Relaxed structures: Fd-3m ZnGa2O4(100) on F-43m InP(100)

1 cell of ZnGa2O4(100) on 2 of InP(100), with [01-1] along [001]; the film is strained by +0.0% and +0.0% in the plane and +0.0% along its normal. The learned potential PET-MAD placed the film on the substrate, for up to three pairs of terminations. DFT then relaxed up to 6 Å on each side of the interface, with the rest of the substrate held and the rest of the film rigid, and the same atoms of each slab alone.

The interface (18 Ga, 16 In, 36 O, 16 P and 9 Zn atoms), relaxed in r2SCAN+rVV10:
95
Lattice="4.162 4.162 0 -4.162 4.162 0 0 0 57.6" pbc="T T F"
P 0.004 6.188 7.258
In -1.606 6.25 9.08
In 1.603 6.253 9.09
P -2.086 4.17 10.492
P 2.081 4.167 10.488
In -0.003 0.025 11.987
In -0.002 4.137 11.983
P 0 2.081 13.451
P 0 6.243 13.451
In -2.081 2.081 14.923
In 2.081 2.081 14.923
P -2.081 4.162 16.394
P 2.081 4.162 16.394
In 0 0 17.866
In 0 4.162 17.866
P 0 2.081 19.337
P 0 6.243 19.337
In -2.081 2.081 20.809
In 2.081 2.081 20.809
P -2.081 4.162 22.28
P 2.081 4.162 22.28
In 0 0 23.752
In 0 4.162 23.752
P 0 2.081 25.223
P 0 6.243 25.223
In 2.074 2.155 26.718
In 2.091 6.192 26.673
P -2.077 4.144 28.051
P 2.028 4.213 28.281
In -4.086 4.125 29.586
In -0.173 3.983 29.71
P 0.447 1.998 30.997
O 0.114 6.668 30.978
O -1.428 4.212 31.443
Ga -1.507 6.014 31.59
Zn -2.77 3.192 32.417
Ga 0.286 2.26 33.41
O -1.704 6.47 33.42
O 0.59 4.143 33.495
O -1.671 2.061 33.622
O -3.921 4.361 33.604
Ga 2.429 4.232 33.738
Zn -0.55 5.294 34.563
O 0.304 2.117 35.463
Ga -1.663 2.23 35.627
Ga -3.722 4.318 35.6
O 2.609 4.394 35.622
O -1.752 4.213 35.691
O 0.52 6.487 35.713
Zn 1.417 3.225 36.663
O -1.751 2.331 37.593
O -3.647 4.214 37.593
Ga -1.66 4.314 37.688
Ga 0.421 6.394 37.688
O 0.33 4.412 37.784
O -1.566 6.297 37.783
Zn -0.619 1.191 38.729
O -1.561 4.406 39.675
O 0.323 6.303 39.675
Ga 0.423 4.314 39.77
Ga -1.66 6.394 39.769
O 0.519 2.325 39.864
O 2.405 4.22 39.864
Zn -2.701 3.273 40.811
O 0.515 4.214 41.756
O -1.751 6.492 41.756
O -1.566 2.134 41.946
Ga 0.422 2.232 41.851
Ga 2.502 4.314 41.85
O -3.832 4.412 41.947
Zn -0.619 5.353 42.891
O 0.323 2.141 43.838
O 2.601 4.406 43.838
Ga -1.66 2.232 43.932
Ga -3.739 4.314 43.933
O -1.757 4.22 44.027
O 0.519 6.488 44.027
Zn 1.455 3.282 44.938
O -1.753 2.329 45.928
O -3.646 4.211 45.925
Ga -1.668 4.327 46.004
O -1.546 6.318 46.048
Ga 0.442 6.386 46.021
O 0.315 4.404 46.073
Zn -0.664 1.137 47.053
Ga 0.399 4.264 48.034
O -1.548 4.487 47.977
Ga -1.655 6.471 47.98
O 0.311 6.274 48.058
O 0.554 2.283 48.231
O 2.299 4.191 48.183
Zn -2.679 3.328 49.283
Ga -0.296 1.578 49.978
O -1.136 3.029 50.321
O -3.953 4.16 50.343

The strained slab of Fd-3m ZnGa2O4(100) alone (18 Ga, 36 O and 9 Zn atoms), relaxed in r2SCAN+rVV10:
63
Lattice="4.162 4.162 0 -4.162 4.162 0 0 0 33.6" pbc="T T F"
O -2.456 4.856 7.311
O 0.588 6.168 7.281
Ga -0.995 5.679 7.65
Zn -2.747 3.3 8.325
O 0.546 4.112 9.438
O -1.706 6.53 9.39
O 0.251 0.264 9.64
O -1.538 2.13 9.564
Ga 0.479 2.21 9.576
Ga 2.426 4.324 9.635
Zn -0.561 5.313 10.556
O 0.333 2.128 11.54
Ga -1.648 2.261 11.588
Ga -3.752 4.308 11.605
O 2.58 4.435 11.567
O -1.754 4.228 11.688
O 0.525 6.493 11.693
Zn 1.454 3.271 12.666
O -1.748 2.337 13.586
O -3.643 4.221 13.586
Ga -1.657 4.32 13.681
Ga 0.425 6.401 13.681
O 0.333 4.419 13.777
O -1.563 6.303 13.776
Zn -0.615 1.197 14.721
O -1.558 4.412 15.668
O 0.326 6.31 15.668
Ga 0.426 4.32 15.763
Ga -1.656 6.4 15.762
O 0.522 2.332 15.857
O 2.408 4.227 15.857
Zn -2.698 3.28 16.804
O 0.519 4.221 17.749
O -1.748 6.499 17.749
Ga 0.425 2.239 17.844
Ga 2.506 4.32 17.843
O -1.563 2.141 17.939
O -3.829 4.419 17.939
Zn -0.615 5.359 18.884
O 0.326 2.147 19.831
O 2.604 4.412 19.831
Ga -1.656 2.238 19.925
Ga -3.736 4.32 19.926
O -1.754 4.226 20.02
O 0.522 6.494 20.019
Zn 1.458 3.289 20.931
O -1.75 2.336 21.921
O -3.643 4.218 21.918
Ga -1.665 4.334 21.997
O -1.543 6.325 22.041
Ga 0.445 6.392 22.014
O 0.319 4.41 22.066
Zn -0.661 1.144 23.047
Ga 0.402 4.271 24.027
O -1.544 4.494 23.97
Ga -1.651 6.478 23.973
O 0.315 6.28 24.051
O 0.557 2.29 24.224
O 2.303 4.197 24.175
Zn -2.676 3.334 25.276
Ga -0.293 1.585 25.971
O -1.133 3.035 26.314
O -3.95 4.167 26.336

The interface (18 Ga, 16 In, 36 O, 16 P and 9 Zn atoms), relaxed in r2SCAN+rVV10:
95
Lattice="4.162 4.162 0 -4.162 4.162 0 0 0 57.6" pbc="T T F"
P 0.004 6.188 7.178
In -1.606 6.25 9
In 1.603 6.253 9.01
P -2.086 4.17 10.412
P 2.081 4.167 10.408
In -0.003 0.025 11.907
In -0.002 4.137 11.903
P 0 2.081 13.371
P 0 6.243 13.371
In -2.081 2.081 14.843
In 2.081 2.081 14.843
P -2.081 4.162 16.314
P 2.081 4.162 16.314
In 0 0 17.786
In 0 4.162 17.786
P 0 2.081 19.257
P 0 6.243 19.257
In -2.081 2.081 20.729
In 2.081 2.081 20.729
P -2.081 4.162 22.2
P 2.081 4.162 22.2
In 0 0 23.672
In 0 4.162 23.672
P 0 2.081 25.143
P 0 6.243 25.143
In 2.071 2.134 26.593
In 2.088 6.171 26.638
P -2.087 4.182 27.971
P 2.132 4.113 28.201
In -0.079 4.202 29.507
In 0.17 0.185 29.628
P -0.454 2.168 30.918
O -0.12 5.82 30.899
O -2.742 4.117 31.364
Ga 1.5 6.476 31.51
Zn -1.399 5.136 32.338
Ga -0.293 1.907 33.331
O 1.696 6.021 33.34
O 3.565 4.186 33.416
O 1.663 2.105 33.543
O -0.248 3.967 33.525
Ga 1.726 4.097 33.659
Zn 0.543 7.196 34.484
O -0.31 2.049 35.385
Ga 1.657 1.937 35.548
O 1.545 3.935 35.542
Ga -0.448 4.01 35.52
O -2.418 4.116 35.612
O -0.526 6.003 35.634
Zn 2.739 5.103 36.584
O 1.75 1.842 37.514
O -0.528 4.108 37.514
Ga -2.51 4.014 37.609
Ga -0.429 6.095 37.609
O 3.832 3.923 37.705
O 1.554 6.189 37.704
Zn 0.61 2.974 38.65
O -2.601 3.916 39.596
O -0.337 6.193 39.596
Ga 3.733 4.015 39.691
Ga 1.652 6.095 39.69
O -0.522 1.835 39.785
O 1.745 4.112 39.785
Zn -1.469 5.053 40.732
O 3.634 4.108 41.677
O 1.75 6.004 41.677
Ga -0.429 1.933 41.771
Ga 1.652 4.014 41.772
O 1.554 2.026 41.867
O -0.33 3.923 41.868
Zn 0.61 7.136 42.812
O -0.337 2.031 43.759
O 1.561 3.916 43.759
Ga 1.652 1.933 43.853
Ga -0.429 4.015 43.854
O -2.417 4.112 43.948
O -0.522 5.997 43.948
Zn 2.749 4.999 44.883
O 1.75 1.83 45.842
O -0.545 4.107 45.843
Ga -2.53 4.032 45.927
Ga -0.429 6.113 45.927
O 1.583 6.209 45.916
O 3.859 3.905 46.077
Zn 0.532 2.874 46.957
Ga 1.765 6.017 47.793
O -0.219 6.132 47.887
O -2.538 3.851 48.02
O 1.675 4.098 48.022
O -0.553 1.733 48.109
Ga 3.781 3.965 48.238
Zn -1.068 4.71 48.959
O 3.288 3.57 50.04
Ga 1.566 3.829 49.953
O -0.053 4.185 50.424

The strained slab of Fd-3m ZnGa2O4(100) alone (18 Ga, 36 O and 9 Zn atoms), relaxed in r2SCAN+rVV10:
63
Lattice="4.162 4.162 0 -4.162 4.162 0 0 0 33.6" pbc="T T F"
O -2.397 3.635 7.114
O 1.257 4.429 7.486
Ga 1.465 6.16 7.561
Zn -1.858 4.63 8.584
Ga 1.601 3.957 9.294
O 3.53 4.139 9.437
O 1.482 1.958 9.527
O 1.728 6.067 9.498
O -0.403 3.806 9.64
Ga -0.516 1.819 9.745
Zn 0.513 7.204 10.573
O 1.53 3.887 11.455
Ga 1.661 1.95 11.607
O -0.327 2.005 11.618
Ga -0.42 4.014 11.601
O -2.424 4.125 11.692
O -0.538 5.994 11.691
Zn 2.631 4.997 12.646
O 1.743 1.839 13.585
O -0.535 4.105 13.584
Ga -2.517 4.011 13.679
Ga -0.436 6.092 13.679
O 3.825 3.92 13.775
O 1.547 6.186 13.774
Zn 0.603 2.971 14.72
O -2.608 3.913 15.666
O -0.344 6.19 15.666
Ga 3.726 4.012 15.761
Ga 1.645 6.092 15.76
O -0.529 1.832 15.855
O 1.738 4.109 15.855
Zn -1.476 5.05 16.802
O 3.627 4.105 17.747
O 1.743 6.001 17.747
Ga -0.436 1.93 17.841
Ga 1.645 4.011 17.842
O 1.547 2.023 17.937
O -0.337 3.92 17.938
Zn 0.603 7.133 18.882
O -0.344 2.028 19.829
O 1.554 3.913 19.829
Ga 1.645 1.93 19.923
Ga -0.436 4.012 19.924
O -2.424 4.109 20.018
O -0.529 5.994 20.018
Zn 2.742 4.996 20.953
O 1.743 1.827 21.912
O -0.552 4.104 21.913
Ga -2.537 4.029 21.997
Ga -0.436 6.11 21.997
O 1.576 6.206 21.986
O 3.852 3.902 22.147
Zn 0.525 2.871 23.027
Ga 1.758 6.014 23.863
O -0.226 6.129 23.957
O -2.545 3.847 24.09
O 1.668 4.095 24.092
O -0.56 1.73 24.179
Ga 3.774 3.962 24.308
Zn -1.075 4.707 25.029
Ga 1.559 3.825 26.023
O 3.281 3.567 26.11
O -0.06 4.181 26.494

The interface (18 Ga, 16 In, 36 O, 16 P and 9 Zn atoms), relaxed in r2SCAN+rVV10:
95
Lattice="4.162 4.162 0 -4.162 4.162 0 0 0 56" pbc="T T F"
In -0.001 0.005 7.323
P 0.001 2.387 7.53
P 0.001 5.946 7.528
In -2.08 6.242 9.083
In 2.078 6.242 9.084
P -2.088 4.161 10.571
P 2.088 4.16 10.572
In 0 0 12.035
In 0 4.162 12.035
P 0 2.081 13.506
P 0 6.243 13.506
In -2.081 2.081 14.978
In 2.081 2.081 14.978
P -2.081 4.162 16.449
P 2.081 4.162 16.449
In 0 0 17.921
In 0 4.162 17.921
P 0 2.081 19.392
P 0 6.243 19.392
In -2.081 2.081 20.864
In 2.081 2.081 20.864
P -2.081 4.162 22.335
P 2.081 4.162 22.335
In 0 0 23.807
In 0 4.162 23.807
P -0.038 2.095 25.261
P -0.001 6.224 25.288
In 2.036 2.131 26.711
In -2.086 2.196 26.784
P 2.427 4.224 28.156
P -2.314 4.201 28.341
In 0.076 4.267 28.956
O -0.079 6.219 29.738
O 0.465 2.338 29.823
Ga 2.327 2.452 29.822
Zn -3.1 3.379 30.569
Ga 0.143 2.433 31.693
O 2.211 2.588 31.737
O 0.323 4.359 31.697
O 0.029 0.42 31.827
O -1.848 2.332 31.795
Ga 2.182 4.526 31.95
Zn -0.773 5.548 32.764
O 0.086 2.342 33.712
Ga 0.212 0.377 33.822
Ga -1.873 2.491 33.838
O 2.374 4.659 33.83
O -1.97 4.457 33.911
O 0.308 6.724 33.929
Zn 1.206 3.471 34.882
O -1.968 2.569 35.812
O -3.864 4.453 35.812
Ga -1.877 4.552 35.906
Ga 0.204 6.633 35.907
O 0.113 4.651 36.002
O -1.783 6.535 36.001
Zn -0.836 1.429 36.947
O -1.779 4.644 37.894
O 0.106 6.542 37.894
Ga 2.285 2.47 37.987
Ga 0.205 4.552 37.989
O 0.302 2.564 38.082
O 2.188 4.459 38.082
Zn -2.919 3.512 39.029
O 2.194 2.569 39.975
O 0.298 4.453 39.974
Ga 0.204 2.471 40.069
Ga 2.285 4.552 40.069
O 0.113 0.489 40.165
O -1.783 2.373 40.164
Zn -0.836 5.591 41.11
O 0.106 2.38 42.056
O 2.383 4.644 42.056
Ga 0.205 0.39 42.152
Ga -1.877 2.47 42.15
O -1.974 4.459 42.245
O 0.302 6.726 42.245
Zn 1.189 3.568 43.181
O -1.98 2.569 44.139
O -3.865 4.436 44.14
O 2.399 2.402 44.213
Ga -1.859 4.552 44.225
Ga 0.222 6.613 44.225
O 0.095 4.678 44.375
Zn -0.935 1.351 45.254
Ga 2.208 2.584 46.09
O -1.84 4.762 46.184
O 0.288 2.494 46.319
O 0.041 6.605 46.318
O 2.085 4.428 46.406
Ga 0.155 4.6 46.535
Zn -3.262 3.913 47.256
Ga 0.019 2.385 48.25
O -0.24 4.107 48.337
O 0.375 0.766 48.721
